Relaxed structures: amorphous Nb71Bi29 oxide

A learned potential made each cell by melting and quenching, and DFT then relaxed it at 0 K.

A cell of the glass, with its volume free (Bi9Nb23O71), relaxed in r2SCAN+rVV10:
103
Lattice="11.6416 0 0 0 11.6416 0 0 0 11.6416" pbc="T T T"
O 5.682 0.526 0.048
O 8.078 2.941 0.06
O 1.354 9.068 0.314
O 7.945 10.35 0.408
Nb 6.785 4.331 0.601
O 1.12 3.816 0.713
O 10.436 8.977 0.676
O 5.816 8.536 0.821
Nb 1.544 11.228 0.795
O 0.048 6.533 1.34
O 8.431 7.627 1.264
Bi 7.968 0.851 1.358
O 10.391 4.129 1.404
O 5.578 3.439 1.601
Nb 4.667 11.498 1.605
O 1.384 1.234 1.772
O 10.232 1.235 1.818
Nb 7.337 9.012 1.775
Bi 3.461 3.522 1.86
Nb 0.213 8.305 1.941
Nb 0.072 2.726 1.988
O 7.733 5.05 2.002
O 0.263 10.497 2.195
O 3.151 10.356 2.263
O 4.292 1.332 2.478
O 6.233 10.812 2.454
Bi 9.597 5.671 2.689
O 3.849 5.462 2.762
O 8.859 10.653 2.785
Nb 10.479 11.38 3.095
O 1.605 8.386 3.201
O 10.584 8.245 3.327
O 0.619 3.415 3.465
O 7.267 8.552 3.645
O 7.754 1.577 3.672
O 4.251 7.87 3.925
Nb 3.218 9.324 3.979
O 10.52 1.316 4.326
O 9.36 4.13 4.34
Nb 4.496 5.85 4.456
O 4.46 10.593 4.6
O 4.977 3.986 4.782
O 11.017 10.637 4.811
O 6.246 6.387 4.869
Nb 8.762 2.322 4.979
Bi 6.48 10.985 4.955
O 11.079 6.109 5.311
Nb 7.472 7.827 5.433
Bi 11.231 8.478 5.387
O 9.159 8.61 5.701
O 2.217 9.388 5.671
O 3.243 6.045 5.827
O 0.903 1.324 5.993
O 7.435 3.174 6.015
O 5.674 1.011 6.077
Nb 9.834 5.088 6.13
Nb 10.893 0.416 6.248
O 9.003 0.749 6.209
Nb 5.53 2.846 6.204
O 8.371 6.179 6.33
O 6.471 9.058 6.285
O 3.421 2.586 6.358
O 10.2 3.08 6.466
O 11.522 10.453 7.214
Nb 2.156 1.828 7.344
Bi 1.894 5.719 7.447
Nb 2.439 9.683 7.57
O 2.553 0.01 7.749
O 5.43 3.437 7.928
O 10.617 5.055 7.901
O 1.058 3.299 7.994
O 4.104 9.453 7.991
O 11.003 1.203 8.182
O 1.79 7.782 8.16
Nb 10.767 3.16 8.392
O 8.784 2.955 8.802
O 3.493 5.258 8.782
O 8.83 10.418 8.756
O 6.677 0.664 9.135
O 3.273 2.228 9.144
Bi 11.056 10.689 9.349
O 1.607 9.868 9.424
Nb 4.219 3.758 9.627
Bi 4.516 0.022 9.756
Nb 7.58 2.182 9.921
O 11.011 8.352 9.873
O 5.854 9.961 9.974
Nb 7.649 10.639 10.086
O 11.06 3.643 10.239
Nb 1.613 8.093 10.268
O 8.028 8.483 10.278
O 6.041 3.281 10.362
O 0.982 6.184 10.434
Bi 5.595 7.727 10.435
O 3.366 7.829 10.597
O 8.593 0.698 10.729
O 0.537 0.149 11.098
O 9.822 5.981 11.099
Nb 9.601 7.853 11.079
O 6.148 5.784 11.298
O 3.645 3.97 11.356
Nb 11.541 5.014 11.449
O 3.299 11.355 11.637

A cell of the glass, with its volume free (Bi9Nb21O66), relaxed in r2SCAN+rVV10:
96
Lattice="11.255 0 0 0 11.255 0 0 0 11.255" pbc="T T T"
Bi 1.649 9.132 0.154
Nb 7.525 1.728 0.374
O 6.782 8.442 0.431
O 0.086 1.729 0.467
Nb 0.418 5.626 0.676
O 7.473 10.822 0.683
O 2.179 5.91 0.86
O 4.224 7.58 1.149
O 5.825 1.493 1.327
O 8.838 2.373 1.588
O 0.025 4.036 1.616
O 3.275 0.854 1.744
Bi 2.934 3.224 1.741
O 4.596 4.72 1.744
Nb 10.713 2.222 2.091
Nb 7.169 9.493 2.106
O 1.812 9.889 2.196
O 11.171 6.601 2.326
O 10.904 0.231 2.454
Nb 3.855 6.22 2.475
O 5.579 10.144 2.845
O 7.739 7.933 2.947
Nb 4.949 0.932 2.968
Bi 8.657 5.876 2.998
O 1.319 2.097 3.063
O 8.418 10.554 3.12
Nb 1.787 0.162 3.233
O 4.251 2.597 3.448
O 2.465 4.807 3.398
O 2.302 7.306 3.472
O 7.554 4.037 3.798
O 4.93 6.761 3.817
O 6.622 1.256 3.89
O 9.682 1.884 3.889
Nb 0.948 6.001 3.918
O 10.487 4.856 3.965
Nb 9.989 11.028 4.131
O 3.475 0.04 4.161
Nb 7.947 2.503 4.63
O 10.023 9.126 4.576
Bi 3.751 8.618 4.737
O 0.584 0.056 4.76
O 8.904 6.352 5.057
Bi 2.749 3.25 5.399
O 0.273 6.944 5.446
O 1.032 4.608 5.516
O 1.848 9.215 5.58
O 8.919 0.361 5.664
Bi 6.929 10.455 5.765
O 9.2 3.512 5.929
Nb 10.342 4.95 5.985
Nb 9.534 8.005 5.989
O 6.833 2.262 6.21
O 4.08 4.656 6.219
O 7.966 8.764 6.546
O 3.154 7.208 6.561
O 4.935 9.373 6.61
Nb 1.35 8.258 7.066
O 10.783 8.79 7.209
Bi 10.551 1.583 7.317
O 9.717 6.339 7.292
O 2.242 2.658 7.435
Nb 4.108 5.865 7.643
O 6.982 11.193 7.701
O 11.021 4.228 7.77
O 5.97 5.734 8.042
Nb 7 1.884 8.073
O 8.744 2.305 8.29
O 0.809 6.757 8.361
O 2.283 9.197 8.373
Nb 4.26 9.49 8.36
O 4.082 0.035 8.537
O 10.314 11.129 8.556
O 5.972 3.294 8.727
O 2.983 4.928 8.747
Nb 10.636 5.767 8.988
Nb 1.793 3.324 9.098
O 4.241 7.464 9.09
O 0.413 1.946 9.168
O 8.617 5.342 9.389
O 5.927 9.248 9.398
Nb 6.848 4.878 9.579
Bi 7.838 10.291 9.805
O 6.711 0.95 9.901
O 0.535 4.552 10.169
Nb 10.943 0.33 10.323
O 2.874 2.611 10.387
O 1.747 11.134 10.626
Bi 3.85 0.542 10.711
O 9.14 0.929 10.693
O 5.954 6.072 10.687
O 10.612 6.687 10.735
O 3.834 9.491 10.731
Nb 5.198 7.894 10.813
O 7.205 3.435 10.941
O 10.795 9.891 11.038

A cell of the glass, with its volume free (Bi9Nb23O71), relaxed in r2SCAN+rVV10:
103
Lattice="11.5549 0 0 0 11.5549 0 0 0 11.5549" pbc="T T T"
Nb 3.051 1.645 0.024
O 4.362 9.353 0.13
Nb 5.723 10.707 0.09
Nb 7.449 2.616 0.296
O 1.627 8.395 0.258
Nb 5.166 4.869 0.541
O 11.056 6.771 0.552
Nb 2.607 9.892 0.662
O 8.781 5.174 1.048
O 10.334 10.574 0.995
O 4.287 0.191 1.194
O 9.001 2.291 1.225
O 6.951 10.198 1.247
O 2.394 1.744 1.729
O 3.495 4.991 1.695
O 6.344 3.023 1.783
O 6.231 5.977 1.753
O 0.618 4.076 2.114
O 8.811 7.683 2.063
Bi 11.01 2.082 2.155
Nb 10.901 7.105 2.428
O 2.44 10.21 2.456
Bi 9.008 10.056 2.603
Nb 7.847 6.141 2.682
Nb 2.009 5.003 2.774
O 1.171 6.735 2.934
O 10.89 8.854 2.989
Nb 3.691 0.56 3.063
O 10.411 0.163 3.467
O 4.808 1.923 3.461
O 9.936 5.93 3.497
O 7.777 4.326 3.606
Nb 6.621 2.815 3.765
O 4.585 10.775 4.013
O 7.719 1.428 4.099
O 2.131 0.749 4.159
O 10.444 2.813 4.281
O 2.673 4.265 4.339
O 7.183 6.86 4.284
Bi 0.806 10.185 4.253
O 9.127 10.062 5.215
Bi 9.693 1.06 5.306
O 5.778 3.455 5.345
Bi 9.912 4.649 5.42
O 0.431 5.259 5.482
O 4.702 8.145 5.542
O 0.341 8.43 5.66
Nb 4.498 9.914 5.783
O 2.578 10.285 5.757
O 0.225 0.036 5.972
Bi 6.096 6.422 6.039
O 6.414 10.328 6.023
Nb 2.08 0.822 6.171
O 1.433 2.539 6.175
Nb 2.169 4.395 6.246
O 4.035 1.036 6.357
O 2.386 6.278 6.638
Nb 0.573 6.961 6.701
Nb 8.081 9.751 6.651
O 7.44 2.452 6.909
O 3.893 4.11 6.866
O 7.431 7.901 6.907
Nb 5.422 2.699 7.166
O 7.905 5.449 7.182
O 10.422 6.359 7.167
O 9.83 3.368 7.458
O 4.378 10.196 7.735
O 8.366 11.328 7.751
O 9.488 8.905 7.898
O 2.139 0.277 8.044
Bi 11.495 10.05 7.952
O 1.356 4.206 8.094
O 5.927 0.997 8.244
Nb 8.115 3.697 8.163
O 6.046 3.953 8.357
Nb 8.711 7.033 8.375
O 0.922 7.842 8.412
Nb 4.055 0.325 8.499
O 3.908 2.332 8.557
O 11.065 0.342 9.009
Bi 11.523 2.626 9.317
Nb 7.62 0.384 9.389
Bi 3.129 4.297 9.359
O 8.751 5.113 9.497
O 7.634 7.492 9.638
O 8.145 2.341 9.711
O 10.333 6.988 9.809
O 6.461 10.484 9.883
O 0.029 9.554 10.11
O 1.599 6.041 10.292
Nb 0.6 7.506 10.343
O 3.985 0.255 10.367
O 1.922 2.658 10.393
O 9.009 11.355 10.432
O 4.57 5.896 10.835
O 10.889 4.106 10.902
Nb 10.949 11.255 10.933
O 6.716 4.191 11.114
Nb 9.774 5.484 11.071
O 6.583 1.02 11.3
O 11.238 1.49 11.367
O 1.654 11.303 11.429
O 4.242 3.065 11.513

A cell of the glass, with its volume free (Bi9Nb21O66), relaxed in r2SCAN+rVV10:
96
Lattice="11.5211 0 0 0 11.5211 0 0 0 11.5211" pbc="T T T"
O 2.793 7.271 0.048
O 1.921 0.409 0.099
O 6.134 6.599 0.126
Bi 4.7 8.297 0.404
O 4.546 11.078 0.536
O 10.149 1.731 0.552
O 9.546 10.236 0.648
O 8.923 7.045 1.068
Nb 8.933 0.558 1.419
O 1.127 2.957 1.36
O 0.216 8.271 1.355
O 7.107 0.326 1.479
Nb 2.924 11.242 1.498
Nb 1.799 7.421 1.687
O 2.813 9.408 1.68
O 1.236 5.691 1.947
Bi 9.761 8.729 2.246
O 3.641 1.269 2.481
O 3.94 7.16 2.484
O 8.729 1.889 2.84
O 1.288 11.314 2.811
O 7.356 9.231 2.891
Bi 0.275 4.13 3.101
O 9.816 11.218 3.091
O 1.788 7.789 3.712
O 2.093 3.616 3.969
Nb 3.376 2.283 4.062
Nb 0.023 11.448 4.115
Nb 3.827 7.419 4.296
O 0.078 1.747 4.426
O 10.985 9.28 4.369
Nb 6.718 9.366 4.545
O 5.145 10.41 4.514
Nb 8.504 1.148 4.583
O 4.8 3.161 4.586
O 11.436 5.968 4.637
O 5.638 7.673 4.783
O 6.785 1.524 4.87
O 3.314 5.814 5.018
Nb 1.091 8.758 5.222
O 3.094 0.858 5.303
O 3.147 9.011 5.342
O 7.877 10.755 5.423
O 9.124 2.61 5.546
O 8.1 8.249 5.572
O 1.124 10.633 5.551
O 10.1 0.274 5.783
Bi 7.571 6.086 6.093
Nb 3.907 10.88 6.09
O 11.497 3.842 6.171
Nb 11.432 5.767 6.437
Nb 10.851 2.116 6.5
O 5.509 5.089 6.539
Bi 9.451 9.657 6.525
Bi 6.171 2.719 6.718
O 0.443 7.82 6.666
Nb 3.706 5.136 6.84
O 5.175 0.586 6.937
O 9.634 6.097 6.94
O 5.605 9.662 7.025
O 3.618 3.28 7.201
O 0.725 1.183 7.256
O 1.718 5.582 7.271
O 3.9 7.167 7.253
O 7.916 4.297 7.507
O 2.98 10.493 7.62
O 7.603 1.24 7.774
O 6.815 7.086 7.856
Nb 5.267 8.066 8.039
Nb 6.622 11.264 8.024
O 10.061 2.584 8.19
O 8.127 10.012 8.315
Nb 9.305 4.563 8.74
O 11.119 5.171 8.7
Bi 1.384 0.001 8.855
O 3.726 5.14 8.922
O 5.532 2.755 9.121
O 2.746 1.577 9.178
Nb 3.789 3.171 9.28
O 10.256 11.432 9.262
Bi 1.606 5.945 9.437
O 4.762 8.4 9.748
O 5.922 11.293 9.688
O 8.571 5.971 9.783
O 10.324 8.732 9.822
Nb 9.863 1.698 10.124
O 0.271 1.805 10.15
Nb 9.206 10.013 10.149
O 8.977 3.404 10.236
O 1.801 3.988 10.179
O 7.623 8.86 10.698
O 8.374 0.594 10.805
Nb 7.827 7.061 11.13
O 3.72 2.657 11.245
Nb 1.756 2.411 11.303
Bi 5.855 1.117 11.393

A cell of the glass, with its volume free (Bi9Nb23O71), relaxed in r2SCAN+rVV10:
103
Lattice="11.6298 0 0 0 11.6298 0 0 0 11.6298" pbc="T T T"
O 8.338 3.824 0.108
O 11.175 7.156 0.091
Nb 7.914 5.767 0.272
O 7.752 0.126 0.387
O 5.174 10.613 0.413
O 10.896 4.34 0.617
Bi 8.399 9.62 0.554
Nb 8.428 1.924 0.732
Nb 0.589 5.787 0.778
O 2.005 2.085 0.874
O 3.316 8.908 1.098
O 4.265 3.615 1.275
O 6.608 8.435 1.755
O 1.899 6.647 1.926
O 8.146 5.924 2.04
O 9.758 11.151 2.192
Nb 2.889 3.155 2.349
O 1.234 4.266 2.255
Bi 3.83 10.597 2.278
O 8.67 2.159 2.486
O 11.147 6.002 2.74
O 10.07 8.589 2.91
Bi 10.779 3.771 3.017
O 3.384 1.641 3.37
O 6.896 3.926 3.528
Nb 6.463 8.436 3.502
O 0.646 1.95 3.677
Nb 1.6 5.959 3.655
Nb 9.481 10.294 3.711
O 2.054 10.865 3.719
O 3.18 4.545 3.77
O 4.81 9.344 3.83
O 7.621 10.075 3.776
O 5.793 6.608 3.869
Nb 10.287 7.174 4.174
Nb 7.543 5.529 4.287
O 8.169 7.483 4.291
O 9.467 5.244 4.438
O 0.575 7.487 4.406
Nb 1.845 0.922 4.516
Bi 6.675 2.082 4.496
O 2.983 6.916 4.567
O 0.52 4.636 4.792
O 9.906 0.119 4.953
O 5.052 3.205 5.405
Bi 4.512 5.51 5.383
Bi 2.541 8.965 5.388
O 10.183 9.037 5.392
O 6.892 5.396 5.948
O 2.739 1.888 5.98
O 0.879 0.204 6.15
O 7.889 2.659 6.158
O 10.469 6.725 6.232
O 3.612 10.613 6.633
O 5.75 1.006 6.685
Bi 11.21 4.691 6.706
Nb 10.233 0.196 6.815
O 0.992 8.568 6.94
Nb 4.4 2.652 7.121
O 3.447 7.82 7.109
Nb 10.668 8.436 7.188
O 8.54 0.429 7.508
O 11.041 1.699 7.495
Nb 1.49 1.412 7.601
O 1.317 3.244 7.647
O 3.593 4.227 7.601
O 1.201 5.771 7.622
O 6.153 9.743 7.565
O 10.711 10.298 7.744
Nb 4.971 11.151 7.708
Nb 7.545 2.083 7.924
O 3.528 1.262 8.197
O 5.933 3.111 8.283
Nb 2.1 7.553 8.341
O 9.2 8.055 8.397
O 11.604 7.622 8.942
O 8.778 3.006 9.005
O 6.538 0.739 9.1
Nb 1.986 4.563 9.129
Bi 6.753 8.347 9.136
O 3.037 6.153 9.258
O 1.274 0.911 9.416
O 11.588 4.082 9.518
O 4.596 10.752 9.607
O 2.375 8.837 9.712
O 2.818 3.168 10.022
Nb 10.13 7.689 10.179
O 9.411 5.599 10.316
Nb 10.038 3.743 10.44
O 4.997 8.166 10.422
O 7.195 10.029 10.36
O 10.07 9.405 10.736
Nb 6.081 0.176 10.851
Nb 2.494 1.213 10.921
Bi 5.13 3.597 10.888
O 4.389 1.358 10.966
O 1.587 5.281 10.992
Nb 3.751 9.38 10.957
O 8.216 7.573 11.089
O 10.013 1.977 11.323
O 6.176 5.511 11.505
O 2.562 11.122 11.499
O 6.554 2.067 11.608

A cell of the glass, with its volume free (Bi9Nb21O66), relaxed in r2SCAN+rVV10:
96
Lattice="11.1641 0 0 0 11.1641 0 0 0 11.1641" pbc="T T T"
Bi 9.668 6.946 0.064
O 9.233 1.562 0.541
O 7.734 8.028 0.532
O 3.823 6.678 0.639
O 1.006 7.08 0.587
O 2.133 4.676 0.744
O 2.809 0.036 0.808
O 10.378 4.272 0.793
Nb 5.802 7.113 0.805
O 7.162 10.617 1.022
Nb 2.588 1.784 1.169
O 0.792 2.353 1.315
O 4.059 3.024 1.275
O 6.989 2.285 1.389
Nb 8.688 3.604 1.395
O 5.565 5.237 1.581
Nb 3.803 4.89 1.965
Nb 8.039 0.709 2.114
O 1.023 9.212 2.14
O 9.919 7.457 2.186
O 9.562 10.722 2.337
O 8.385 5.146 2.419
O 6.108 7.694 2.51
Nb 0.955 7.204 2.717
Bi 8.086 8.709 2.704
O 2.59 6.393 2.778
O 8.984 2.377 2.9
O 2.565 1.659 3.17
O 0.048 5.573 3.33
Bi 0.303 10.964 3.33
O 4.034 4.371 3.749
O 7.379 0.207 3.826
Nb 9.449 5.74 3.969
O 4.852 0.375 4.051
O 8.439 7.301 4.456
O 0.836 7.887 4.464
Nb 3.325 1.107 4.786
O 8.963 4.353 4.963
O 10.65 9.952 5.062
O 6.36 2.968 5.232
O 1.961 11.077 5.213
Bi 8.59 2.194 5.311
O 6.089 5.834 5.287
O 10.792 1.375 5.446
Nb 5.134 4.274 5.356
O 6.357 9.011 5.394
Nb 6.193 10.863 5.383
O 3.533 2.658 5.818
O 10.329 6.394 5.962
Nb 11.01 8.311 6.09
Bi 7.279 7.372 6.366
O 7.302 0.509 6.515
O 4.55 11.148 6.534
Nb 0.436 0.281 6.679
O 9.173 8.895 6.743
O 1.529 6.905 6.948
O 0.793 4.166 6.991
O 4.48 4.609 7.145
O 1.06 9.498 7.063
O 9.141 3.017 7.251
Bi 3.017 8.455 7.483
O 1.632 1.292 7.562
Nb 0.112 5.699 7.555
O 5.19 7.205 7.818
Bi 2.794 3.191 7.919
O 10.263 11.072 8.119
O 6.917 4.544 8.246
O 10.723 7.754 8.18
Nb 4.673 0.083 8.506
O 6.043 9.873 8.532
O 4.52 1.957 8.607
O 9.716 5.336 8.721
Nb 5.354 5.634 8.72
Nb 9.508 9.187 8.666
Nb 8.581 3.788 8.767
O 3.171 10.309 8.926
O 7.929 8.349 9.151
O 7.944 1.993 9.393
O 2.504 7.7 9.42
O 10.539 2.797 9.645
O 1.032 5.142 9.608
O 3.763 5.124 9.608
O 8.575 10.609 9.947
Nb 9.78 0.981 10.038
O 5.734 0.336 10.269
O 6.255 6.165 10.298
Nb 6.779 9.723 10.333
O 2.18 2.446 10.419
O 10.421 8.794 10.45
Bi 6.119 2.493 10.58
Nb 2.352 6.264 10.587
O 0.141 0.177 10.677
O 7.991 4.076 10.843
Nb 0.703 3.552 10.905
O 5.315 8.746 11.022
Bi 1.38 9.608 11.099
